Relaxed structures: R32 Ni3S2(01-12) on Pnma P2O5(100)

3 cells of Ni3S2(01-12) on 2 of P2O5(100), with [2-201] along [001]; the film is strained by +2.2% and −0.6% in the plane and −0.6% along its normal. The learned potential PET-MAD placed the film on the substrate, for up to three pairs of terminations. DFT then relaxed up to 6 Å on each side of the interface, with the rest of the substrate held and the rest of the film rigid, and the same atoms of each slab alone.

The interface (45 Ni, 80 O, 32 P and 30 S atoms), relaxed in r2SCAN+rVV10:
187
Lattice="0 7.0947 0 -9.7751 0 0 0 0 48" pbc="T T F"
O -6.124 6.561 7.226
O -1.236 6.561 7.226
P -6.109 5.934 8.52
P -1.222 5.934 8.52
O -9.769 4.971 8.802
O -7.324 4.96 8.818
O -4.882 4.971 8.802
O -2.437 4.96 8.818
O -6.11 2.228 8.926
O -1.222 2.228 8.926
P -8.553 4.912 9.809
P -3.665 4.912 9.809
O -6.108 6.874 9.804
O -1.22 6.874 9.804
P -6.11 1.339 10.062
P -1.223 1.339 10.062
O -8.558 3.374 10.16
O -3.67 3.374 10.16
O -8.556 5.878 10.884
O -3.668 5.878 10.884
O -9.767 1.429 11.053
O -7.342 1.428 11.052
O -4.88 1.429 11.053
O -2.454 1.428 11.052
P -8.555 2.371 11.37
P -3.667 2.371 11.37
O -6.11 4.155 11.721
O -1.222 4.155 11.721
O -8.554 2.894 12.727
O -3.667 2.894 12.727
P -6.109 4.648 13.09
P -1.221 4.648 13.09
O -7.324 5.58 13.437
O -4.895 5.58 13.437
O -2.437 5.58 13.437
O -0.007 5.58 13.437
O -6.109 1.127 13.52
O -1.222 1.127 13.52
O -6.109 3.616 14.268
O -1.222 3.616 14.268
P -8.553 5.626 14.417
P -3.666 5.626 14.417
P -6.109 2.079 14.601
P -1.222 2.079 14.601
O -8.553 0.069 14.75
O -3.666 0.069 14.75
O -8.553 4.675 15.499
O -3.666 4.675 15.499
O -9.768 2.033 15.582
O -7.338 2.033 15.582
O -4.88 2.033 15.582
O -2.451 2.033 15.582
P -8.553 1.107 15.922
P -3.666 1.107 15.922
O -6.109 6.475 16.25
O -1.222 6.475 16.25
O -8.553 0.62 17.292
O -3.666 0.62 17.292
P -6.109 5.988 17.62
P -1.222 5.988 17.62
O -6.109 2.42 18.043
O -1.222 2.42 18.043
O -7.324 5.062 17.96
O -4.895 5.062 17.96
O -2.437 5.062 17.96
O -0.007 5.062 17.96
O -6.109 7.026 18.791
O -1.222 7.026 18.791
P -8.553 5.016 18.941
P -3.666 5.016 18.941
P -6.109 1.468 19.125
P -1.222 1.468 19.125
O -8.553 3.479 19.274
O -3.666 3.479 19.274
O -8.553 5.967 20.022
O -3.666 5.967 20.022
O -9.768 1.515 20.105
O -7.338 1.515 20.105
O -4.88 1.515 20.105
O -2.451 1.515 20.105
P -8.553 2.445 20.453
P -3.666 2.447 20.455
O -6.065 4.233 20.736
O -1.268 4.101 20.874
O -8.546 2.946 21.819
O -3.674 2.936 21.826
P -6.084 4.752 22.097
P -1.233 4.66 22.219
O -7.312 5.679 22.39
O -0.01 5.613 22.454
O -4.882 5.692 22.474
O -6.082 1.216 22.61
O -2.426 5.629 22.556
O -1.258 1.217 22.72
O -6.109 3.743 23.293
P -8.528 5.758 23.396
O -1.198 3.695 23.469
P -3.684 5.731 23.509
O -8.565 0.242 23.574
P -6.104 2.216 23.653
O -3.663 0.195 23.799
P -1.229 2.152 23.822
O -7.36 2.179 24.608
O -3.73 4.828 24.633
O -8.485 4.898 24.554
O -4.888 2.188 24.654
O -0.007 2.02 24.826
O -2.443 2.085 24.835
P -8.485 1.112 24.904
P -3.73 1.188 25.037
O -8.283 0.324 26.089
O -3.897 0.578 26.337
Ni -8.076 6.574 28.078
Ni -4.678 1.572 28.154
Ni -1.399 4.121 28.322
S -9.187 4.766 28.398
S -2.735 2.423 28.552
S -6.078 3.318 28.588
S -2.837 5.737 28.633
S -6.068 7.038 28.601
S -9.443 1.075 28.666
Ni -8.224 2.929 29.185
Ni -4.956 5.241 29.222
Ni -1.746 0.562 29.252
Ni -6.152 1.653 30.036
Ni -9.44 6.392 30.039
Ni -2.955 4.031 30.097
Ni -0.073 1.715 30.719
Ni -6.589 4.051 30.682
Ni -3.345 6.424 30.71
S -7.809 2.287 31.396
S -4.583 4.636 31.437
S -1.311 7.003 31.418
S -4.564 1.052 31.482
S -1.317 3.423 31.485
S -7.837 5.773 31.455
Ni -6.669 0.481 32.126
Ni -0.151 5.214 32.136
Ni -3.414 2.844 32.157
Ni -1.325 1.635 32.843
Ni -7.839 4.007 32.831
Ni -4.591 6.368 32.84
Ni -5.015 1.659 33.579
Ni -1.757 4.024 33.579
Ni -8.274 6.389 33.579
S -9.511 1.03 34.294
S -2.974 2.241 34.264
S -6.253 3.395 34.294
S -9.491 4.606 34.264
S -2.995 5.76 34.294
S -6.232 6.971 34.264
Ni -1.804 0.45 34.968
Ni -8.32 2.815 34.968
Ni -5.062 5.18 34.968
Ni -6.253 1.61 35.698
Ni -2.994 3.975 35.698
Ni -9.511 6.34 35.698
Ni -0.17 1.625 36.426
Ni -6.687 3.99 36.426
Ni -3.428 6.355 36.426
S -4.675 0.979 37.143
S -7.908 2.197 37.09
S -1.416 3.343 37.143
S -4.65 4.562 37.09
S -7.933 5.708 37.143
S -1.392 6.927 37.09
Ni -6.752 0.441 37.799
Ni -3.493 2.806 37.799
Ni -0.235 5.171 37.799
Ni -1.492 1.474 38.516
Ni -8.008 3.839 38.516
Ni -4.75 6.204 38.516
Ni -5.043 1.604 39.327
Ni -1.785 3.969 39.327
Ni -8.302 6.334 39.327
Ni -3.163 0.15 40.047
Ni -7.468 1.576 40.018
S -2.933 2.2 39.978
Ni -9.68 2.515 40.047
Ni -4.209 3.941 40.018
S -9.45 4.564 39.978
Ni -6.421 4.88 40.047
Ni -0.951 6.306 40.018
S -6.191 6.929 39.978
S -9.3 0.632 40.815
S -6.042 2.997 40.815
S -2.783 5.362 40.815

The strained slab of R32 Ni3S2(01-12) alone (45 Ni and 30 S atoms), relaxed in r2SCAN+rVV10:
75
Lattice="0 7.0947 0 -9.7751 0 0 0 0 25.6" pbc="T T F"
S -5.455 0.135 6.66
S -2.197 2.5 6.66
S -8.713 4.865 6.66
S -9.12 0.976 6.922
S -5.862 3.341 6.921
S -2.603 5.705 6.922
Ni -4.195 1.926 6.982
Ni -0.937 4.291 6.981
Ni -7.454 6.656 6.981
Ni -1.596 0.549 7.444
Ni -8.113 2.914 7.444
Ni -4.854 5.279 7.444
Ni -6.171 1.57 8.296
Ni -2.913 3.935 8.296
Ni -9.429 6.3 8.296
Ni -0.027 1.724 8.915
Ni -6.544 4.089 8.915
Ni -3.285 6.454 8.915
S -7.788 2.292 9.671
S -4.529 4.657 9.671
S -1.271 7.022 9.671
S -4.569 1.062 9.755
S -1.311 3.427 9.755
S -7.828 5.792 9.755
Ni -6.667 0.482 10.416
Ni -3.408 2.846 10.416
Ni -0.15 5.212 10.416
Ni -1.299 1.645 11.093
Ni -7.816 4.01 11.093
Ni -4.558 6.375 11.093
Ni -5.002 1.661 11.851
Ni -1.744 4.026 11.851
Ni -8.261 6.391 11.851
S -2.961 2.243 12.535
S -9.478 4.608 12.535
S -6.22 6.973 12.535
S -9.498 1.032 12.565
S -6.24 3.397 12.565
S -2.982 5.761 12.565
Ni -1.791 0.451 13.239
Ni -8.307 2.816 13.239
Ni -5.049 5.181 13.239
Ni -6.24 1.611 13.97
Ni -2.981 3.976 13.97
Ni -9.498 6.341 13.97
Ni -0.157 1.626 14.697
Ni -6.674 3.991 14.697
Ni -3.416 6.356 14.697
S -4.662 0.98 15.415
S -7.895 2.199 15.362
S -1.403 3.345 15.415
S -4.637 4.564 15.362
S -7.92 5.71 15.415
S -1.379 6.928 15.362
Ni -6.739 0.442 16.071
Ni -3.481 2.807 16.071
Ni -0.222 5.172 16.071
Ni -1.479 1.475 16.787
Ni -7.995 3.84 16.787
Ni -4.737 6.205 16.787
Ni -5.03 1.605 17.598
Ni -1.772 3.97 17.598
Ni -8.289 6.335 17.598
S -2.92 2.201 18.249
S -9.437 4.566 18.249
S -6.178 6.931 18.249
Ni -3.15 0.151 18.319
Ni -7.455 1.577 18.289
Ni -9.667 2.516 18.319
Ni -4.197 3.942 18.289
Ni -6.409 4.881 18.319
Ni -0.938 6.307 18.289
S -9.287 0.633 19.086
S -6.029 2.998 19.086
S -2.77 5.363 19.086

The interface (45 Ni, 80 O, 32 P and 30 S atoms), relaxed in r2SCAN+rVV10:
187
Lattice="0 7.0947 0 -9.7751 0 0 0 0 48" pbc="T T F"
O -6.124 6.561 7.271
O -1.236 6.561 7.271
P -6.109 5.934 8.565
P -1.222 5.934 8.565
O -9.769 4.971 8.847
O -4.882 4.971 8.847
O -7.324 4.96 8.863
O -2.437 4.96 8.863
O -6.11 2.228 8.971
O -1.222 2.228 8.971
O -6.108 6.874 9.849
O -1.22 6.874 9.849
P -8.553 4.912 9.854
P -3.665 4.912 9.854
P -6.11 1.339 10.107
P -1.223 1.339 10.107
O -8.558 3.374 10.205
O -3.67 3.374 10.205
O -8.556 5.878 10.929
O -3.668 5.878 10.929
O -9.767 1.429 11.098
O -7.342 1.428 11.097
O -4.88 1.429 11.098
O -2.454 1.428 11.097
P -8.555 2.371 11.415
P -3.667 2.371 11.415
O -6.11 4.155 11.766
O -1.222 4.155 11.766
O -8.554 2.894 12.772
O -3.667 2.894 12.772
P -6.109 4.648 13.135
P -1.221 4.648 13.135
O -7.324 5.58 13.482
O -4.895 5.58 13.482
O -2.437 5.58 13.482
O -0.007 5.58 13.482
O -6.109 1.127 13.565
O -1.222 1.127 13.565
O -6.109 3.616 14.313
O -1.222 3.616 14.313
P -8.553 5.626 14.462
P -3.666 5.626 14.462
P -6.109 2.079 14.647
P -1.222 2.079 14.647
O -8.553 0.069 14.796
O -3.666 0.069 14.796
O -8.553 4.675 15.544
O -3.666 4.675 15.544
O -9.768 2.033 15.627
O -7.338 2.033 15.627
O -4.88 2.033 15.627
O -2.451 2.033 15.627
P -8.553 1.107 15.967
P -3.666 1.107 15.967
O -6.109 6.475 16.295
O -1.222 6.475 16.295
O -8.553 0.62 17.337
O -3.666 0.62 17.337
P -6.109 5.988 17.665
P -1.222 5.988 17.665
O -7.324 5.062 18.005
O -4.895 5.062 18.005
O -2.437 5.062 18.005
O -0.007 5.062 18.005
O -6.109 2.42 18.088
O -1.222 2.42 18.088
O -6.109 7.026 18.837
O -1.222 7.026 18.837
P -8.553 5.016 18.986
P -3.666 5.016 18.986
P -6.109 1.468 19.17
P -1.222 1.468 19.17
O -8.553 3.479 19.319
O -3.666 3.479 19.319
O -9.768 1.515 20.15
O -7.338 1.515 20.15
O -4.88 1.515 20.15
O -2.451 1.515 20.15
O -8.553 5.967 20.067
O -3.666 5.967 20.067
P -8.553 2.446 20.498
P -3.666 2.446 20.498
O -1.213 4.216 20.796
O -6.09 4.158 20.851
O -8.557 2.945 21.865
O -3.66 2.946 21.865
P -6.099 4.706 22.2
P -1.228 4.746 22.152
O -7.319 5.652 22.479
O -4.9 5.668 22.512
O -2.436 5.695 22.457
O -0.012 5.682 22.487
O -1.227 1.233 22.641
O -6.086 1.237 22.699
O -6.122 3.73 23.434
O -1.267 3.744 23.358
P -8.548 5.764 23.464
P -3.647 5.776 23.474
O -8.515 0.243 23.684
O -3.646 0.244 23.712
P -1.213 2.211 23.706
P -6.06 2.192 23.783
O -9.688 2.225 24.605
O -8.556 4.898 24.616
O -3.618 4.883 24.606
O -4.813 2.169 24.739
O -7.254 2.071 24.827
O -2.368 2.1 24.772
P -8.555 1.194 24.947
P -3.621 1.157 25.025
O -8.722 0.497 26.211
O -3.664 0.468 26.285
Ni -0.032 1.337 27.689
S -1.83 1.915 28.467
Ni -0.433 3.618 28.65
Ni -3.004 6.903 28.68
Ni -6.123 4.474 28.899
S -5.062 6.434 28.874
Ni -7.12 6.588 28.911
S -8.251 4.555 29.032
S -4.862 2.804 29.212
S -1.695 5.29 29.18
S -8.564 0.914 29.289
Ni -3.881 4.763 29.722
Ni -0.834 0.186 29.827
Ni -7.425 2.655 29.863
Ni -3.007 1.659 30.215
Ni -5.442 1.093 30.407
Ni -1.916 3.794 30.703
Ni -8.587 6.087 30.675
Ni -5.664 3.679 31.267
Ni -2.48 6.162 31.276
Ni -8.976 1.387 31.359
S -3.748 0.721 32.028
S -6.911 1.936 31.98
S -3.646 4.333 32.015
S -0.437 6.683 32.033
S -0.398 3.111 32.063
S -6.949 5.436 32.059
Ni -5.773 0.137 32.68
Ni -2.512 2.523 32.695
Ni -9.027 4.888 32.739
Ni -0.436 1.304 33.433
Ni -6.952 3.668 33.433
Ni -3.694 6.033 33.433
Ni -4.117 1.33 34.155
Ni -0.859 3.695 34.155
Ni -7.376 6.06 34.155
S -2.076 1.912 34.84
S -8.593 4.277 34.84
S -5.335 6.642 34.84
S -8.613 0.701 34.87
S -5.355 3.066 34.87
S -2.097 5.431 34.87
Ni -0.906 0.121 35.544
Ni -7.422 2.486 35.544
Ni -4.164 4.851 35.544
Ni -5.372 1.264 36.286
Ni -2.113 3.629 36.286
Ni -8.63 5.994 36.286
Ni -9.038 1.308 36.983
Ni -5.779 3.673 36.983
Ni -2.521 6.037 36.983
S -3.81 0.649 37.727
S -7.004 1.892 37.66
S -0.551 3.014 37.727
S -3.746 4.257 37.66
S -7.068 5.379 37.727
S -0.488 6.622 37.66
Ni -5.898 0.053 38.423
Ni -2.639 2.418 38.423
Ni -9.156 4.783 38.423
Ni -0.488 1.273 39.099
Ni -7.005 3.638 39.099
Ni -3.747 6.003 39.099
Ni -4.312 1.221 39.942
Ni -1.053 3.586 39.942
Ni -7.57 5.951 39.942
S -2.199 1.732 40.468
S -8.716 4.097 40.468
S -5.458 6.462 40.468
S -8.984 0.367 40.727
S -5.726 2.732 40.727
S -2.468 5.096 40.727
Ni -7.848 2.149 40.827
Ni -4.589 4.514 40.827
Ni -1.331 6.879 40.827

The strained slab of R32 Ni3S2(01-12) alone (45 Ni and 30 S atoms), relaxed in r2SCAN+rVV10:
75
Lattice="0 7.0947 0 -9.7751 0 0 0 0 25.6" pbc="T T F"
S -4.74 6.221 6.455
Ni -4.251 1.321 6.743
S -8.357 3.919 6.654
S -2.063 1.669 7.216
Ni -9.741 2.184 7.2
Ni -6.394 0.093 7.297
S -8.422 0.515 7.267
Ni -2.815 6.745 7.291
Ni -6.499 4.758 7.353
S -5.208 3.019 7.461
S -1.536 5.081 7.5
Ni -7.295 2.432 7.872
Ni -4.028 4.78 8.026
Ni -0.586 7.011 8.107
Ni -9.437 4.177 8.47
Ni -2.009 3.43 8.784
Ni -8.152 6.185 8.88
Ni -5.236 1.379 8.964
Ni -8.895 1.403 9.552
Ni -5.659 3.74 9.582
Ni -2.339 5.992 9.591
S -3.567 4.244 10.213
S -3.605 0.673 10.297
S -6.863 1.927 10.302
S -0.366 3.085 10.305
S -6.782 5.442 10.339
S -0.28 6.679 10.29
Ni -8.906 4.904 10.939
Ni -5.679 0.132 10.996
Ni -2.432 2.462 10.982
Ni -0.344 1.279 11.702
Ni -6.861 3.644 11.702
Ni -3.603 6.009 11.702
Ni -4.026 1.306 12.424
Ni -0.768 3.671 12.424
Ni -7.284 6.036 12.424
S -8.522 0.677 13.138
S -1.985 1.888 13.109
S -5.264 3.042 13.138
S -8.502 4.253 13.109
S -2.005 5.407 13.138
S -5.243 6.618 13.109
Ni -0.814 0.097 13.812
Ni -7.331 2.462 13.812
Ni -4.073 4.827 13.812
Ni -5.28 1.24 14.554
Ni -2.022 3.605 14.554
Ni -8.539 5.97 14.554
Ni -8.947 1.284 15.251
Ni -5.688 3.648 15.251
Ni -2.43 6.013 15.251
S -6.913 1.868 15.928
S -3.655 4.233 15.928
S -0.396 6.598 15.928
S -3.718 0.625 15.995
S -0.46 2.99 15.995
S -6.977 5.355 15.995
Ni -5.806 0.029 16.691
Ni -2.548 2.394 16.691
Ni -9.065 4.759 16.691
Ni -0.397 1.249 17.367
Ni -6.914 3.614 17.367
Ni -3.655 5.979 17.367
Ni -4.221 1.197 18.21
Ni -0.962 3.562 18.21
Ni -7.479 5.927 18.21
S -2.108 1.708 18.737
S -8.625 4.073 18.737
S -5.366 6.438 18.737
S -8.893 0.343 18.995
S -5.635 2.708 18.995
S -2.376 5.072 18.995
Ni -7.756 2.125 19.096
Ni -4.498 4.49 19.096
Ni -1.24 6.855 19.096

The interface (45 Ni, 80 O, 32 P and 30 S atoms), relaxed in r2SCAN+rVV10:
187
Lattice="0 7.0947 0 -9.7751 0 0 0 0 48" pbc="T T F"
O -6.124 6.561 6.746
O -1.236 6.561 6.746
P -6.109 5.934 8.04
P -1.222 5.934 8.04
O -9.769 4.971 8.322
O -7.324 4.96 8.338
O -4.882 4.971 8.322
O -2.437 4.96 8.338
O -6.11 2.228 8.446
O -1.222 2.228 8.446
P -8.553 4.912 9.329
P -3.665 4.912 9.329
O -6.108 6.874 9.324
O -1.22 6.874 9.324
P -6.11 1.339 9.582
P -1.223 1.339 9.582
O -8.558 3.374 9.68
O -3.67 3.374 9.68
O -8.556 5.878 10.403
O -3.668 5.878 10.403
O -9.767 1.429 10.572
O -7.342 1.428 10.571
O -4.88 1.429 10.572
O -2.454 1.428 10.571
P -8.555 2.371 10.89
P -3.667 2.371 10.89
O -6.11 4.155 11.241
O -1.222 4.155 11.241
O -8.554 2.894 12.247
O -3.667 2.894 12.247
P -6.109 4.648 12.609
P -1.221 4.648 12.609
O -6.109 1.127 13.04
O -1.222 1.127 13.04
O -7.324 5.58 12.957
O -4.895 5.58 12.957
O -2.437 5.58 12.957
O -0.007 5.58 12.957
O -6.109 3.616 13.788
O -1.222 3.616 13.788
P -8.553 5.626 13.937
P -3.666 5.626 13.937
P -6.109 2.079 14.121
P -1.222 2.079 14.121
O -8.553 0.069 14.27
O -3.666 0.069 14.27
O -8.553 4.675 15.018
O -3.666 4.675 15.018
O -9.768 2.033 15.101
O -7.338 2.033 15.101
O -4.88 2.033 15.101
O -2.451 2.033 15.101
P -8.553 1.107 15.442
P -3.666 1.107 15.442
O -6.109 6.475 15.77
O -1.222 6.475 15.77
O -8.553 0.62 16.811
O -3.666 0.62 16.811
P -6.109 5.988 17.14
P -1.222 5.988 17.14
O -7.324 5.062 17.48
O -4.895 5.062 17.48
O -2.437 5.062 17.48
O -0.007 5.062 17.48
O -6.109 2.42 17.563
O -1.222 2.42 17.563
O -6.109 7.026 18.311
O -1.222 7.026 18.311
P -8.553 5.016 18.46
P -3.666 5.016 18.46
P -6.109 1.468 18.644
P -1.222 1.468 18.644
O -8.553 3.479 18.793
O -3.666 3.479 18.793
O -8.553 5.967 19.541
O -3.666 5.967 19.541
O -9.768 1.515 19.625
O -7.338 1.515 19.625
O -4.88 1.515 19.625
O -2.451 1.515 19.625
P -8.553 2.445 19.973
P -3.665 2.447 19.974
O -1.254 4.264 20.245
O -6.094 4.115 20.391
O -8.566 2.943 21.34
O -3.652 2.94 21.342
P -1.235 4.764 21.612
P -6.107 4.662 21.74
O -0.011 5.692 21.93
O -7.322 5.62 22.008
O -4.908 5.632 22.043
O -2.443 5.693 21.992
O -1.234 1.206 22.088
O -6.117 1.206 22.242
O -1.181 3.732 22.785
O -6.127 3.689 22.983
P -8.581 5.736 22.952
P -3.658 5.741 23.008
P -1.24 2.202 23.135
O -8.555 0.206 23.197
O -3.689 0.198 23.302
P -6.131 2.145 23.34
O -2.507 2.237 24.059
O -8.631 4.846 24.087
O -3.626 4.822 24.119
O -0.037 2.119 24.155
O -7.37 2.057 24.331
O -4.929 2.063 24.363
P -8.639 1.121 24.489
P -3.603 1.207 24.537
O -8.783 0.387 25.729
O -3.351 0.668 25.845
S -6.129 0.406 27.226
S -9.441 2.91 27.243
S -2.998 5.058 27.221
Ni -8.168 1.133 27.722
Ni -1.652 3.515 27.845
Ni -4.92 5.822 27.856
Ni -6.104 1.977 28.691
Ni -9.382 4.415 28.747
Ni -2.834 6.678 28.683
Ni -0.174 2.005 29.226
Ni -6.701 6.722 29.242
Ni -3.432 4.356 29.283
S -7.908 1.431 29.903
S -1.329 0.28 29.984
S -4.593 2.631 30.001
S -1.385 3.799 30.004
S -7.841 5.024 30.02
S -4.642 6.15 29.996
Ni -3.446 0.845 30.667
Ni -6.711 3.219 30.668
Ni -0.205 5.6 30.711
Ni -1.375 2.066 31.379
Ni -4.639 4.428 31.396
Ni -7.893 6.815 31.381
Ni -5.05 2.044 32.113
Ni -8.304 4.415 32.124
Ni -1.798 6.788 32.123
S -6.303 0.332 32.824
S -3.005 1.476 32.812
S -9.561 2.697 32.824
S -6.266 3.835 32.812
S -3.044 5.062 32.824
S -9.522 6.215 32.82
Ni -8.37 0.913 33.498
Ni -1.853 3.277 33.498
Ni -5.112 5.642 33.498
Ni -6.302 2.118 34.228
Ni -9.561 4.482 34.228
Ni -3.044 6.848 34.228
Ni -0.209 2.091 34.95
Ni -3.467 4.456 34.95
Ni -6.726 6.821 34.95
S -7.943 1.509 35.635
S -1.426 3.874 35.635
S -4.685 6.239 35.635
S -1.447 0.355 35.665
S -4.705 2.72 35.665
S -7.963 5.085 35.665
Ni -3.525 0.946 36.344
Ni -6.783 3.311 36.344
Ni -0.266 5.676 36.344
Ni -1.45 2.135 37.077
Ni -4.708 4.499 37.077
Ni -7.966 6.864 37.077
Ni -5.151 2.112 37.787
Ni -8.409 4.477 37.787
Ni -1.892 6.842 37.787
S -6.375 0.369 38.495
S -3.116 1.566 38.464
S -9.634 2.734 38.495
S -6.375 3.931 38.464
S -3.117 5.099 38.495
S -9.633 6.296 38.464
Ni -8.475 0.885 39.21
Ni -1.958 3.25 39.21
Ni -5.217 5.615 39.21
Ni -6.53 2.281 39.755
Ni -0.013 4.646 39.755
Ni -3.272 7.011 39.755
Ni -6.522 0.024 40.621
Ni -0.006 2.389 40.621
Ni -3.264 4.753 40.621
S -7.898 1.562 41.285
S -1.381 3.927 41.285
S -4.64 6.292 41.285

The strained slab of R32 Ni3S2(01-12) alone (45 Ni and 30 S atoms), relaxed in r2SCAN+rVV10:
75
Lattice="0 7.0947 0 -9.7751 0 0 0 0 28" pbc="T T F"
S -6.25 0.444 6.962
S -9.509 2.809 6.962
S -2.992 5.174 6.962
Ni -8.192 1.196 7.592
Ni -1.675 3.561 7.592
Ni -4.933 5.926 7.592
Ni -6.108 2.002 8.469
Ni -9.366 4.366 8.469
Ni -2.849 6.731 8.469
Ni -0.202 2.039 9.018
Ni -3.461 4.404 9.018
Ni -6.719 6.769 9.018
S -7.924 1.465 9.744
S -1.407 3.83 9.744
S -4.666 6.195 9.744
S -1.344 0.314 9.768
S -4.603 2.679 9.768
S -7.861 5.044 9.768
Ni -3.467 0.885 10.444
Ni -6.725 3.25 10.444
Ni -0.208 5.615 10.444
Ni -1.398 2.104 11.153
Ni -4.656 4.469 11.153
Ni -7.915 6.834 11.153
Ni -5.064 2.083 11.886
Ni -8.323 4.448 11.886
Ni -1.806 6.813 11.886
S -6.318 0.364 12.592
S -3.022 1.508 12.583
S -9.577 2.728 12.592
S -6.281 3.873 12.583
S -3.06 5.093 12.592
S -9.539 6.238 12.583
Ni -8.386 0.944 13.267
Ni -1.869 3.309 13.267
Ni -5.127 5.674 13.267
Ni -6.318 2.149 13.997
Ni -9.576 4.514 13.997
Ni -3.06 6.879 13.997
Ni -0.225 2.122 14.719
Ni -3.483 4.487 14.719
Ni -6.741 6.852 14.719
S -1.462 0.387 15.434
S -7.959 1.54 15.404
S -4.721 2.752 15.434
S -1.442 3.905 15.404
S -7.979 5.116 15.434
S -4.7 6.27 15.404
Ni -3.54 0.977 16.113
Ni -6.799 3.342 16.113
Ni -0.282 5.707 16.113
Ni -1.465 2.166 16.846
Ni -4.724 4.531 16.846
Ni -7.982 6.896 16.846
Ni -5.166 2.144 17.556
Ni -8.425 4.509 17.556
Ni -1.908 6.874 17.556
S -3.132 1.597 18.233
S -6.39 3.962 18.233
S -9.649 6.327 18.233
S -6.391 0.401 18.264
S -9.649 2.766 18.264
S -3.133 5.13 18.264
Ni -8.491 0.916 18.979
Ni -1.974 3.281 18.979
Ni -5.232 5.646 18.979
Ni -6.546 2.313 19.523
Ni -0.029 4.678 19.523
Ni -3.287 7.043 19.523
Ni -6.538 0.055 20.39
Ni -0.021 2.42 20.39
Ni -3.28 4.785 20.39
S -7.914 1.593 21.054
S -1.397 3.958 21.054
S -4.655 6.323 21.054
